Relaxed point defects in Ge3SiTe4 (Pmn21)

Each is one defect in a periodic cell, named by the atoms that it adds and removes. Nearby atoms may have rearranged, and its site needn't be the most stable one. Unless it was free, the lattice is the bulk crystal's, which may come from another functional.

One interstitial Si atom (Ge24Si9Te32, charge -4), loosely relaxed in r2SCAN+rVV10:
65
Lattice="0 0 -11.9553 11.8283 0 -5.9777 0 -11.8611 -5.9777" pbc="T T T"
Ge 8.976 -10.517 -20.908
Te 11.746 -10.444 -20.77
Si 5.989 -10.488 -17.96
Ge 8.941 -7.508 -17.907
Te 8.698 -10.289 -17.781
Te 2.821 -10.229 -17.668
Te 11.724 -7.294 -17.691
Te 5.883 -7.195 -17.681
Te 8.746 -4.361 -17.748
Te 11.733 -1.424 -17.672
Si 0.279 -7.569 -15.13
Ge 8.97 -10.46 -14.987
Ge 2.992 -4.744 -15.037
Ge 8.934 -4.565 -14.942
Ge 6.043 -1.586 -14.905
Ge 3.044 -10.377 -14.823
Te 11.717 -10.217 -14.802
Ge 5.919 -7.495 -14.842
Te 8.719 -7.344 -14.838
Te 11.789 -4.396 -14.759
Te 8.823 -1.434 -14.756
Te 5.831 -10.305 -14.653
Te 5.928 -4.359 -14.737
Te 2.975 -7.548 -14.243
Ge 8.732 -7.64 -12.094
Te 11.384 -7.602 -11.978
Si 6.04 -4.552 -11.978
Ge 0.098 -10.523 -11.943
Si 5.991 -10.484 -11.929
Ge 3.033 -1.569 -11.925
Ge 9 -1.643 -11.927
Te 8.665 -10.392 -11.768
Te 8.776 -4.402 -11.797
Te 2.885 -4.323 -11.756
Te 11.775 -1.462 -11.752
Te 5.828 -1.319 -11.78
Te 5.791 -7.21 -11.664
Ge 0.087 -4.496 -11.728
Te 2.848 -10.253 -11.632
Ge 3.007 -7.484 -11.537
Ge 8.962 -4.505 -8.952
Ge 6.044 -1.558 -8.982
Ge 6.108 -7.455 -8.851
Si 0.011 -7.409 -8.943
Ge 2.991 -4.485 -8.913
Si 0.109 -1.484 -8.947
Ge 3 -10.515 -8.819
Te 8.88 -7.29 -8.781
Te 8.799 -1.365 -8.825
Te 2.811 -1.338 -8.83
Te 5.812 -10.261 -8.685
Te 2.734 -7.304 -8.694
Te 5.848 -4.336 -8.747
Te 11.685 -4.12 -8.681
Ge 3.134 -1.364 -6.074
Ge 0.055 -10.456 -5.991
Ge 3.141 -7.525 -5.964
Si 5.994 -4.512 -6.007
Te 3.139 -4.026 -5.954
Ge 8.998 -1.627 -5.999
Ge 0.356 -4.797 -5.887
Te 5.9 -1.287 -5.777
Si 1.756 -6.308 -4.475
Si 0.064 -1.503 -3.009
Te 2.76 -1.424 -2.783

One interstitial Si atom (Ge24Si9Te32, charge +1, atomic moments summing to 0.6 μB), loosely relaxed in r2SCAN+rVV10:
65
Lattice="0 0 -11.9553 11.8283 0 -5.9777 0 -11.8611 -5.9777" pbc="T T T"
Ge 8.912 -10.505 -20.938
Te 11.725 -10.111 -20.723
Si 6.003 -10.551 -17.919
Ge 8.851 -7.6 -17.947
Te 11.699 -7.329 -17.776
Te 8.713 -4.413 -17.799
Te 8.694 -10.363 -17.749
Te 2.901 -10.288 -17.685
Te 5.837 -7.291 -17.692
Te 11.753 -1.42 -17.597
Ge 8.943 -10.581 -14.951
Ge 8.922 -4.579 -15.006
Ge 3.058 -10.506 -14.887
Ge 6.053 -7.546 -14.874
Te 8.786 -7.362 -14.86
Ge 6.064 -1.618 -14.917
Te 11.727 -10.28 -14.751
Ge 3.032 -4.485 -14.825
Te 11.732 -4.356 -14.77
Te 5.841 -10.324 -14.681
Te 2.831 -7.288 -14.663
Te 5.883 -4.371 -14.683
Te 8.828 -1.414 -14.736
Si 0.278 -7.564 -14.386
Te 11.728 -7.454 -12.171
Ge 8.927 -7.578 -12.099
Si 6.022 -10.552 -11.967
Si 5.985 -4.602 -11.995
Ge 8.945 -1.642 -11.958
Ge 0.152 -10.497 -11.895
Ge 3.073 -7.546 -11.852
Te 8.663 -4.412 -11.865
Ge 3.081 -1.556 -11.897
Te 8.717 -10.339 -11.793
Te 5.821 -7.311 -11.752
Te 11.784 -1.42 -11.757
Te 2.925 -10.308 -11.73
Te 3.02 -4.326 -11.666
Te 5.865 -1.369 -11.731
Ge 0.228 -4.512 -11.619
Si 11.227 -5.814 -9.718
Ge 9.022 -4.874 -9.141
Ge 3.051 -10.449 -8.937
Ge 5.857 -7.606 -8.923
Ge 3.097 -4.516 -8.885
Si 0.084 -1.689 -8.919
Ge 6.093 -1.646 -8.926
Si 0.108 -7.588 -8.847
Te 8.544 -7.532 -8.785
Te 8.871 -1.473 -8.79
Te 5.815 -10.359 -8.695
Te 2.756 -7.298 -8.727
Te 5.843 -4.408 -8.703
Te 2.793 -1.41 -8.746
Si 6.024 -4.602 -5.98
Ge 8.974 -1.655 -5.99
Ge 3.056 -1.615 -5.952
Ge 0.152 -10.527 -5.922
Ge 3.068 -7.517 -5.921
Ge 0.071 -4.747 -5.912
Te 5.858 -1.374 -5.774
Te 2.825 -4.377 -5.682
Si 0.211 -1.331 -3.114
Te 2.899 -1.313 -2.774
Te 0.286 -3.896 -2.359

One interstitial Si atom (Ge24Si9Te32, charge +3, atomic moments summing to 0.5 μB), relaxed in r2SCAN+rVV10:
65
Lattice="0 0 -11.9553 11.8283 0 -5.9777 0 -11.8611 -5.9777" pbc="T T T"
Ge 8.894 -10.492 -20.909
Te 11.761 -10.419 -20.595
Si 6.005 -10.518 -17.912
Ge 8.948 -7.567 -17.906
Te 2.891 -10.281 -17.677
Te 8.717 -10.319 -17.728
Te 11.797 -7.393 -17.686
Te 5.85 -7.29 -17.712
Te 8.721 -4.393 -17.727
Te 11.761 -1.431 -17.665
Ge 8.945 -10.47 -14.956
Ge 8.952 -4.536 -14.973
Ge 3.089 -10.541 -14.9
Ge 6.095 -7.553 -14.928
Ge 3.041 -4.473 -14.922
Ge 6.042 -1.586 -14.919
Te 8.84 -7.339 -14.825
Te 11.77 -4.339 -14.827
Te 5.859 -10.325 -14.674
Te 11.757 -10.298 -14.689
Te 5.819 -4.371 -14.701
Te 8.803 -1.395 -14.738
Te 2.96 -7.343 -14.629
Si 0.536 -7.979 -14.199
Ge 8.853 -7.56 -12.064
Si 6.017 -10.555 -11.954
Te 11.669 -7.246 -12.025
Si 5.996 -4.543 -11.994
Ge 8.92 -1.591 -11.956
Ge 0.151 -4.536 -11.939
Ge 3.046 -1.569 -11.927
Ge 0.166 -10.561 -11.806
Ge 3.146 -7.547 -11.82
Te 5.873 -7.27 -11.758
Te 8.689 -4.35 -11.811
Te 2.941 -10.313 -11.694
Te 8.72 -10.308 -11.749
Te 2.909 -4.353 -11.75
Te 11.755 -1.419 -11.713
Te 5.836 -1.347 -11.735
Si 11.126 -6.651 -9.56
Ge 5.867 -7.527 -8.993
Ge 3.038 -4.54 -8.982
Ge 8.784 -4.378 -9.047
Si 0.15 -1.651 -8.996
Ge 3.086 -10.492 -8.929
Si 0.151 -7.594 -8.873
Ge 6.038 -1.581 -8.948
Te 8.726 -7.255 -8.788
Te 11.659 -4.208 -8.789
Te 2.835 -1.442 -8.759
Te 5.846 -10.294 -8.681
Te 2.824 -7.339 -8.715
Te 5.82 -4.369 -8.679
Te 8.801 -1.379 -8.74
Ge 0.146 -4.431 -6.073
Si 6.016 -4.593 -5.962
Ge 3.088 -1.587 -5.96
Ge 8.961 -1.63 -5.951
Ge 0.123 -10.515 -5.882
Ge 3.079 -7.511 -5.904
Te 2.9 -4.354 -5.759
Te 5.864 -1.371 -5.76
Si 0.141 -1.39 -3.069
Te 2.805 -1.388 -2.772

One interstitial Si atom (Ge24Si9Te32, charge -1, atomic moments summing to 0.6 μB), loosely relaxed in r2SCAN+rVV10:
65
Lattice="0 0 -11.9553 11.8283 0 -5.9777 0 -11.8611 -5.9777" pbc="T T T"
Ge 9.033 -10.447 -20.793
Te 11.782 -10.207 -20.731
Si 6.143 -10.632 -18.027
Te 2.454 -10.519 -17.954
Ge 8.924 -7.433 -17.939
Te 6.04 -6.842 -17.933
Te 8.659 -10.25 -17.655
Te 11.74 -7.331 -17.67
Te 8.798 -4.289 -17.735
Te 11.697 -1.475 -17.672
Si 4.872 -9.342 -16.637
Ge 3.228 -10.441 -15.159
Ge 5.986 -7.673 -15.179
Si 0.075 -7.531 -14.977
Ge 8.966 -4.555 -14.914
Ge 3.033 -4.546 -14.934
Ge 8.847 -10.471 -14.833
Te 11.648 -10.252 -14.81
Te 8.854 -7.32 -14.778
Ge 6.019 -1.651 -14.79
Te 2.748 -7.306 -14.692
Te 5.817 -4.398 -14.681
Te 11.763 -4.344 -14.732
Te 8.797 -1.375 -14.661
Te 5.963 -10.413 -14.194
Ge 11.633 -10.551 -12.071
Ge 8.982 -7.481 -11.964
Si 5.982 -4.63 -11.957
Ge 2.953 -1.536 -11.978
Ge 0.19 -10.436 -11.942
Ge 0.137 -4.555 -11.944
Ge 8.95 -1.599 -11.905
Te 2.905 -10.276 -11.753
Ge 3.034 -7.482 -11.812
Te 5.833 -7.268 -11.75
Te 8.701 -4.369 -11.767
Te 11.781 -7.365 -11.715
Te 2.89 -4.364 -11.748
Te 11.736 -1.38 -11.724
Te 5.784 -1.287 -11.663
Si 6.024 -10.573 -11.584
Te 8.677 -10.258 -11.603
Si 0.041 -7.53 -8.991
Ge 3.038 -4.524 -8.954
Ge 8.965 -4.529 -8.974
Si 0.102 -1.633 -8.963
Ge 2.923 -10.448 -8.916
Ge 5.994 -7.399 -8.916
Te 2.826 -7.376 -8.768
Te 8.808 -7.295 -8.786
Te 11.74 -4.29 -8.781
Te 5.864 -4.243 -8.784
Te 2.79 -1.457 -8.818
Ge 6.038 -1.439 -8.828
Te 8.805 -1.37 -8.704
Te 5.77 -10.236 -8.644
Si 6.117 -4.27 -6.135
Ge 3.008 -1.61 -6.001
Ge 3.315 -7.745 -5.915
Ge 0.147 -4.579 -5.946
Ge 8.953 -1.558 -5.908
Te 2.921 -4.386 -5.79
Te 5.811 -1.379 -5.63
Si 0.081 -1.605 -3.038
Te 2.767 -1.407 -2.829

One interstitial Si atom (Ge24Si9Te32, charge -3, atomic moments summing to 0.5 μB), loosely relaxed in r2SCAN+rVV10:
65
Lattice="0 0 -11.9553 11.8283 0 -5.9777 0 -11.8611 -5.9777" pbc="T T T"
Ge 8.988 -10.502 -20.903
Te 11.757 -10.39 -20.77
Si 5.993 -10.492 -17.952
Ge 8.981 -7.511 -17.913
Te 8.701 -10.293 -17.776
Te 2.828 -10.252 -17.663
Te 11.724 -7.299 -17.685
Te 5.825 -7.191 -17.673
Te 8.727 -4.362 -17.75
Te 11.73 -1.422 -17.678
Si 0.317 -7.556 -15.14
Ge 2.995 -4.749 -15.061
Ge 8.962 -10.468 -14.983
Si 11.821 -7.434 -14.898
Ge 8.936 -4.552 -14.944
Ge 6.053 -1.587 -14.896
Ge 3.047 -10.391 -14.831
Te 11.718 -10.219 -14.798
Ge 5.922 -7.506 -14.837
Te 8.709 -7.345 -14.829
Te 11.781 -4.383 -14.777
Te 5.906 -4.357 -14.73
Te 8.832 -1.42 -14.743
Te 5.829 -10.3 -14.648
Te 2.96 -7.528 -14.238
Ge 8.719 -7.637 -12.088
Te 11.369 -7.598 -11.991
Si 6.043 -4.549 -11.971
Ge 0.095 -10.509 -11.933
Si 6.002 -10.488 -11.92
Ge 3.029 -1.595 -11.921
Ge 8.999 -1.634 -11.92
Te 8.671 -10.389 -11.765
Te 8.77 -4.399 -11.789
Te 2.881 -4.331 -11.752
Te 5.824 -1.322 -11.778
Ge 0.087 -4.498 -11.741
Te 11.777 -1.442 -11.742
Te 2.854 -10.253 -11.625
Te 5.795 -7.22 -11.65
Ge 3.034 -7.507 -11.541
Ge 8.968 -4.512 -8.951
Ge 6.051 -1.562 -8.974
Si 0.1 -1.507 -8.973
Ge 2.997 -4.466 -8.908
Ge 3.006 -10.531 -8.827
Ge 6.122 -7.458 -8.847
Te 8.882 -7.293 -8.781
Te 8.801 -1.373 -8.81
Te 2.811 -1.328 -8.831
Te 5.816 -10.265 -8.684
Te 2.733 -7.278 -8.667
Te 5.839 -4.338 -8.749
Te 11.702 -4.158 -8.699
Ge 3.139 -1.339 -6.082
Ge 0.046 -10.452 -5.99
Ge 3.148 -7.587 -5.983
Si 5.968 -4.489 -6.002
Te 3.127 -3.991 -5.962
Ge 8.988 -1.629 -5.987
Ge 0.333 -4.781 -5.906
Te 5.906 -1.287 -5.77
Si 1.767 -6.293 -4.551
Si 0.072 -1.531 -3.01
Te 2.766 -1.426 -2.79

One interstitial Te atom (Ge24Si8Te33, charge +2), loosely relaxed in r2SCAN+rVV10:
65
Lattice="0 0 -11.9553 11.8283 0 -5.9777 0 -11.8611 -5.9777" pbc="T T T"
Ge 8.754 -10.676 -20.969
Te 11.292 -11.682 -20.159
Si 6.069 -10.481 -17.924
Ge 9.024 -7.545 -17.946
Te 5.902 -7.265 -17.765
Te 8.766 -10.278 -17.713
Te 3.014 -10.24 -17.74
Te 8.771 -4.376 -17.749
Ge 5.985 -7.499 -14.96
Si 11.821 -7.506 -15.037
Ge 8.923 -4.59 -14.987
Ge 5.855 -1.629 -14.969
Ge 8.965 -10.455 -14.935
Ge 3.171 -10.398 -14.923
Te 0.489 -9.096 -14.95
Ge 3.146 -4.504 -14.923
Te 8.907 -7.329 -14.828
Te 11.777 -4.348 -14.761
Te 8.512 -1.539 -14.805
Te 5.94 -10.273 -14.696
Te 11.793 -10.216 -14.682
Te 3.152 -7.224 -14.749
Te 5.913 -4.376 -14.689
Si 6.035 -10.51 -11.966
Ge 3.138 -7.453 -12.006
Ge 8.892 -7.534 -12.042
Te 11.717 -7.124 -11.973
Si 6.042 -4.538 -11.967
Ge 8.909 -1.598 -11.978
Ge 0.153 -4.609 -11.877
Ge 3.124 -1.547 -11.946
Te 8.762 -10.304 -11.776
Te 2.985 -10.239 -11.775
Te 5.93 -7.233 -11.788
Te 8.742 -4.333 -11.797
Te 0.006 -1.327 -11.768
Te 0.002 -7.374 -11.726
Te 2.937 -4.329 -11.732
Te 5.913 -1.299 -11.734
Ge 0.219 -10.618 -11.62
Te 11.764 -1.462 -11.362
Si 11.304 -6.856 -9.431
Si 0.506 -1.845 -9.278
Ge 3.05 -10.442 -8.992
Ge 5.827 -7.504 -9.027
Ge 3.105 -4.556 -8.958
Ge 8.887 -4.421 -9.022
Ge 6.116 -1.567 -8.929
Te 2.856 -7.315 -8.772
Te 8.786 -7.217 -8.85
Te 2.981 -1.388 -8.775
Te 5.846 -10.255 -8.712
Te 5.885 -4.335 -8.704
Te 11.747 -4.28 -8.705
Te 8.855 -1.353 -8.725
Ge 3.123 -7.468 -5.976
Si 6.047 -4.587 -5.996
Ge 0.22 -4.368 -5.992
Ge 8.967 -1.623 -5.914
Ge 3.07 -1.545 -5.929
Te 2.985 -4.307 -5.764
Te 5.847 -1.338 -5.796
Ge 0.249 -10.234 -5.717
Si 0.153 -1.492 -2.787
Te 2.781 -1.353 -2.731

One interstitial Te atom (Ge24Si8Te33, charge +4), relaxed in r2SCAN+rVV10:
65
Lattice="0 0 -11.9553 11.8283 0 -5.9777 0 -11.8611 -5.9777" pbc="T T T"
Ge 8.962 -10.477 -20.927
Te 11.745 -10.216 -20.71
Si 6.236 -10.688 -18.138
Ge 8.942 -7.588 -17.893
Te 2.824 -10.46 -17.743
Te 8.814 -10.398 -17.732
Te 5.816 -8.155 -17.661
Te 11.73 -7.342 -17.675
Te 8.789 -4.308 -17.69
Te 11.756 -1.401 -17.694
Si 0.075 -7.51 -14.956
Ge 3.029 -4.56 -14.957
Ge 3 -10.487 -14.944
Ge 8.987 -10.5 -14.911
Ge 6.043 -7.665 -14.861
Ge 8.852 -4.554 -14.856
Te 11.681 -4.308 -14.837
Ge 6.057 -1.62 -14.835
Te 11.752 -10.244 -14.741
Te 2.769 -7.341 -14.728
Te 8.8 -7.345 -14.733
Te 8.809 -1.401 -14.71
Te 5.843 -10.379 -14.594
Te 5.89 -4.376 -14.366
Ge 11.575 -4.597 -12.126
Ge 0.141 -10.415 -11.951
Si 6.058 -10.434 -11.962
Ge 8.944 -7.52 -11.969
Ge 3.017 -1.637 -11.984
Ge 8.955 -1.593 -11.957
Ge 3.044 -7.485 -11.944
Ge 0.19 -4.545 -11.943
Si 6.04 -4.532 -11.794
Te 2.918 -4.403 -11.752
Te 8.708 -10.316 -11.747
Te 2.897 -10.246 -11.718
Te 5.84 -7.278 -11.69
Te 11.724 -7.323 -11.704
Te 8.709 -4.405 -11.667
Te 5.834 -1.463 -11.738
Te 11.736 -1.322 -11.697
Ge 3.023 -10.49 -8.956
Si 0.08 -7.543 -8.991
Si 0.065 -1.566 -8.997
Ge 6.099 -1.457 -8.98
Ge 6.024 -7.527 -8.898
Ge 2.976 -4.556 -8.873
Ge 9.032 -4.58 -8.911
Te 5.899 -4.266 -8.903
Te 5.861 -10.331 -8.779
Te 2.76 -1.399 -8.838
Te 2.788 -7.336 -8.73
Te 8.798 -7.348 -8.703
Te 11.799 -4.316 -8.748
Te 8.856 -1.401 -8.745
Si 6.443 -3.769 -6.45
Ge 2.865 -1.432 -6.092
Ge 0.083 -10.486 -5.978
Ge 3.002 -7.771 -5.952
Ge 9.024 -1.465 -5.964
Te 2.363 -4.133 -5.91
Te 5.766 -1.367 -5.751
Te 4.977 -5.364 -5.313
Si 0.125 -1.609 -3.02
Te 2.809 -1.406 -2.795

One interstitial Te atom (Ge24Si8Te33, charge -2), relaxed in r2SCAN+rVV10:
65
Lattice="0 0 -11.9553 11.8283 0 -5.9777 0 -11.8611 -5.9777" pbc="T T T"
Ge 9.065 -10.398 -20.786
Te 11.826 -10.187 -20.729
Si 6.875 -11.38 -18.298
Te 2.376 -10.468 -17.937
Ge 8.993 -7.225 -17.926
Te 5.953 -6.773 -17.892
Te 9.039 -9.922 -17.656
Te 11.824 -7.272 -17.67
Te 8.749 -4.154 -17.71
Te 11.586 -1.412 -17.655
Te 5.358 -9.786 -16.998
Ge 3.333 -10.518 -15.137
Ge 6.052 -7.777 -15.096
Si 0.138 -7.538 -15.002
Ge 3.049 -4.604 -14.957
Ge 8.915 -10.38 -14.878
Ge 8.955 -4.471 -14.9
Te 11.688 -10.209 -14.817
Te 2.835 -7.375 -14.821
Ge 5.981 -1.676 -14.784
Te 8.832 -7.26 -14.719
Te 5.801 -4.43 -14.654
Te 11.738 -4.288 -14.722
Te 8.783 -1.364 -14.689
Te 5.953 -10.407 -14.01
Ge 11.584 -10.521 -12.059
Ge 3.062 -7.551 -11.981
Ge 0.102 -4.53 -11.96
Ge 2.83 -1.675 -11.981
Ge 0.123 -10.423 -11.901
Ge 8.907 -7.452 -11.893
Si 5.933 -4.584 -11.883
Ge 8.848 -1.536 -11.891
Te 2.898 -10.287 -11.733
Te 5.83 -7.284 -11.729
Te 11.791 -7.3 -11.731
Te 2.845 -4.458 -11.744
Te 8.644 -4.315 -11.743
Te 11.658 -1.338 -11.718
Te 8.613 -10.184 -11.571
Te 5.524 -1.736 -11.624
Si 5.937 -10.481 -11.415
Si 0.08 -7.511 -8.987
Ge 8.961 -4.454 -8.959
Si 0.033 -1.594 -8.955
Ge 2.97 -10.503 -8.883
Ge 6.03 -7.427 -8.87
Ge 3.019 -4.555 -8.927
Ge 5.984 -1.505 -8.85
Te 2.82 -7.371 -8.787
Te 8.848 -7.226 -8.782
Te 5.821 -4.291 -8.777
Te 11.727 -4.265 -8.791
Te 2.726 -1.418 -8.78
Te 8.764 -1.309 -8.762
Te 5.817 -10.261 -8.648
Si 6.083 -4.235 -6.1
Ge 3.091 -7.717 -6.033
Ge 0.107 -4.519 -5.931
Ge 2.981 -1.535 -5.942
Ge 8.85 -1.439 -5.935
Te 2.87 -4.343 -5.805
Te 5.744 -1.306 -5.612
Si 0.026 -1.595 -3.026
Te 2.722 -1.448 -2.84

One interstitial Te atom (Ge24Si8Te33, charge -4), relaxed in r2SCAN+rVV10:
65
Lattice="0 0 -11.9553 11.8283 0 -5.9777 0 -11.8611 -5.9777" pbc="T T T"
Ge 9.071 -10.308 -20.814
Te 9.221 -9.831 -18.057
Te 2.341 -10.306 -17.965
Ge 8.975 -7.171 -18.044
Te 5.884 -6.754 -17.915
Te 11.825 -7.234 -17.746
Te 8.708 -4.166 -17.656
Te 11.648 -1.375 -17.634
Te 5.451 -9.857 -17.133
Si 7.534 -11.345 -17.003
Ge 3.442 -10.459 -15.224
Ge 5.965 -7.918 -15.134
Si 0.117 -7.55 -15.072
Si 11.822 -7.56 -15.032
Ge 3.046 -4.59 -14.988
Te 11.574 -10.208 -14.939
Ge 8.881 -4.549 -14.879
Ge 8.557 -10.751 -14.823
Te 0.024 -10.182 -14.839
Te 2.827 -7.371 -14.844
Te 8.776 -7.319 -14.843
Ge 5.983 -1.58 -14.762
Te 5.796 -4.389 -14.657
Te 11.714 -4.255 -14.747
Te 8.758 -1.274 -14.561
Te 5.894 -10.429 -13.933
Ge 11.534 -10.475 -12.166
Ge 3.079 -7.547 -12.006
Ge 8.851 -7.453 -11.974
Ge 0.101 -4.475 -11.974
Ge 2.943 -1.639 -11.972
Ge 0.207 -10.425 -11.926
Si 5.929 -4.553 -11.884
Te 11.742 -7.265 -11.808
Te 2.873 -4.425 -11.788
Ge 8.79 -1.547 -11.82
Te 2.977 -10.279 -11.727
Te 8.617 -10.211 -11.659
Te 5.816 -7.372 -11.712
Te 8.634 -4.459 -11.743
Te 5.708 -1.718 -11.712
Te 11.637 -1.33 -11.704
Si 5.945 -10.383 -11.294
Ge 8.957 -4.557 -8.989
Ge 2.992 -4.531 -8.962
Si 0.073 -1.537 -8.958
Te 8.799 -7.299 -8.896
Ge 5.986 -1.616 -8.911
Ge 2.933 -10.475 -8.846
Ge 5.942 -7.565 -8.843
Te 2.791 -7.334 -8.819
Te 5.802 -4.345 -8.831
Te 11.732 -4.272 -8.822
Te 2.773 -1.357 -8.811
Te 5.739 -10.296 -8.503
Te 8.767 -1.561 -8.534
Ge 3.007 -7.547 -6.053
Si 6.038 -4.21 -6.129
Ge 0.095 -4.477 -5.985
Ge 3.02 -1.466 -5.968
Te 2.865 -4.307 -5.831
Ge 8.865 -1.439 -5.744
Te 5.76 -1.256 -5.592
Si 0.025 -1.583 -3.024
Te 2.726 -1.441 -2.816

One interstitial Te atom (Ge24Si8Te33, charge +1, atomic moments summing to 0.5 μB), loosely relaxed in r2SCAN+rVV10:
65
Lattice="0 0 -11.9553 11.8283 0 -5.9777 0 -11.8611 -5.9777" pbc="T T T"
Ge 8.751 -10.684 -20.975
Te 11.246 -11.844 -20.087
Si 6.086 -10.47 -17.925
Ge 9.044 -7.528 -17.945
Te 3.019 -10.219 -17.751
Te 5.91 -7.239 -17.776
Te 8.764 -4.357 -17.771
Te 8.779 -10.252 -17.727
Ge 5.979 -7.484 -14.957
Ge 8.915 -4.579 -14.99
Ge 5.8 -1.634 -14.999
Ge 3.155 -10.373 -14.926
Ge 8.958 -10.446 -14.931
Te 0.397 -9.267 -14.943
Ge 3.131 -4.508 -14.911
Te 8.889 -7.321 -14.838
Te 3.098 -7.223 -14.764
Te 11.774 -4.357 -14.752
Te 8.447 -1.55 -14.841
Te 5.935 -10.259 -14.717
Te 11.801 -10.184 -14.71
Te 5.894 -4.376 -14.686
Si 6.031 -10.492 -11.987
Ge 3.121 -7.451 -12.012
Ge 8.913 -7.514 -12.039
Te 11.73 -7.138 -11.994
Si 6.035 -4.535 -11.965
Ge 8.939 -1.598 -12.004
Ge 0.152 -4.594 -11.873
Ge 3.142 -1.541 -11.929
Te 8.761 -10.29 -11.792
Te 2.989 -10.232 -11.782
Te 5.923 -7.227 -11.793
Te 8.746 -4.327 -11.797
Te 0.008 -7.351 -11.741
Te 2.937 -4.312 -11.728
Te 0.004 -1.309 -11.738
Te 5.946 -1.286 -11.741
Ge 0.211 -10.628 -11.624
Te 11.772 -1.473 -11.277
Si 11.426 -6.918 -9.412
Si 0.526 -1.888 -9.272
Ge 3.032 -10.446 -8.996
Si 0.027 -7.534 -9.046
Ge 5.874 -7.504 -9.028
Ge 8.933 -4.424 -9.001
Ge 3.106 -4.55 -8.946
Ge 6.114 -1.555 -8.916
Te 2.87 -7.302 -8.791
Te 8.828 -7.199 -8.846
Te 2.986 -1.377 -8.778
Te 5.863 -10.251 -8.725
Te 5.894 -4.313 -8.723
Te 11.773 -4.238 -8.685
Te 8.847 -1.344 -8.745
Ge 3.131 -7.449 -5.989
Si 6.042 -4.563 -6.016
Ge 0.209 -4.374 -5.983
Ge 8.964 -1.607 -5.917
Ge 3.043 -1.547 -5.943
Te 2.979 -4.301 -5.752
Te 5.822 -1.332 -5.826
Ge 0.246 -10.233 -5.712
Si 0.134 -1.56 -2.703
Te 2.776 -1.348 -2.711

One interstitial Te atom (Ge24Si8Te33, charge +3, atomic moments summing to 0.6 μB), relaxed in r2SCAN+rVV10:
65
Lattice="0 0 -11.9553 11.8283 0 -5.9777 0 -11.8611 -5.9777" pbc="T T T"
Ge 8.958 -10.459 -20.93
Te 11.732 -10.207 -20.728
Si 6.222 -10.719 -18.164
Ge 8.942 -7.61 -17.897
Te 2.825 -10.452 -17.748
Te 8.801 -10.421 -17.735
Te 11.729 -7.335 -17.668
Te 8.83 -4.279 -17.707
Te 11.759 -1.388 -17.701
Te 5.86 -8.198 -17.643
Te 5.094 -5.423 -17.244
Si 0.067 -7.51 -14.977
Ge 3.051 -4.579 -14.986
Ge 2.997 -10.493 -14.937
Ge 8.982 -10.5 -14.911
Ge 6.052 -7.671 -14.853
Ge 8.853 -4.538 -14.871
Te 11.673 -4.289 -14.829
Ge 6.053 -1.633 -14.829
Te 11.746 -10.247 -14.745
Te 2.759 -7.348 -14.736
Te 8.802 -7.334 -14.74
Te 8.799 -1.392 -14.714
Te 5.838 -10.381 -14.575
Te 5.882 -4.375 -14.338
Ge 11.613 -4.508 -12.096
Ge 0.131 -10.399 -11.963
Ge 8.958 -7.495 -11.973
Ge 2.996 -1.651 -11.986
Ge 8.944 -1.579 -11.955
Si 6.062 -10.41 -11.947
Ge 3.032 -7.496 -11.948
Ge 0.185 -4.535 -11.945
Si 6.058 -4.488 -11.767
Te 2.903 -4.405 -11.754
Te 2.88 -10.253 -11.733
Te 8.703 -10.301 -11.748
Te 5.826 -7.271 -11.687
Te 11.728 -7.286 -11.718
Te 8.704 -4.401 -11.675
Te 5.807 -1.488 -11.722
Te 11.707 -1.32 -11.705
Ge 3.016 -10.507 -8.968
Si 0.079 -7.551 -8.984
Si 0.056 -1.566 -9.002
Ge 6.083 -1.471 -8.962
Ge 6.018 -7.545 -8.91
Ge 2.956 -4.561 -8.85
Ge 9.032 -4.578 -8.915
Te 5.886 -4.275 -8.882
Te 5.846 -10.354 -8.801
Te 11.8 -4.312 -8.758
Te 2.748 -1.397 -8.836
Te 8.791 -7.353 -8.712
Te 2.789 -7.343 -8.723
Te 8.847 -1.395 -8.75
Si 6.464 -3.778 -6.431
Ge 2.854 -1.474 -6.076
Ge 0.085 -10.46 -5.977
Ge 9.031 -1.447 -5.966
Ge 3.048 -7.756 -5.946
Te 2.4 -4.157 -5.919
Te 5.77 -1.381 -5.741
Si 0.114 -1.608 -3.021
Te 2.795 -1.417 -2.809
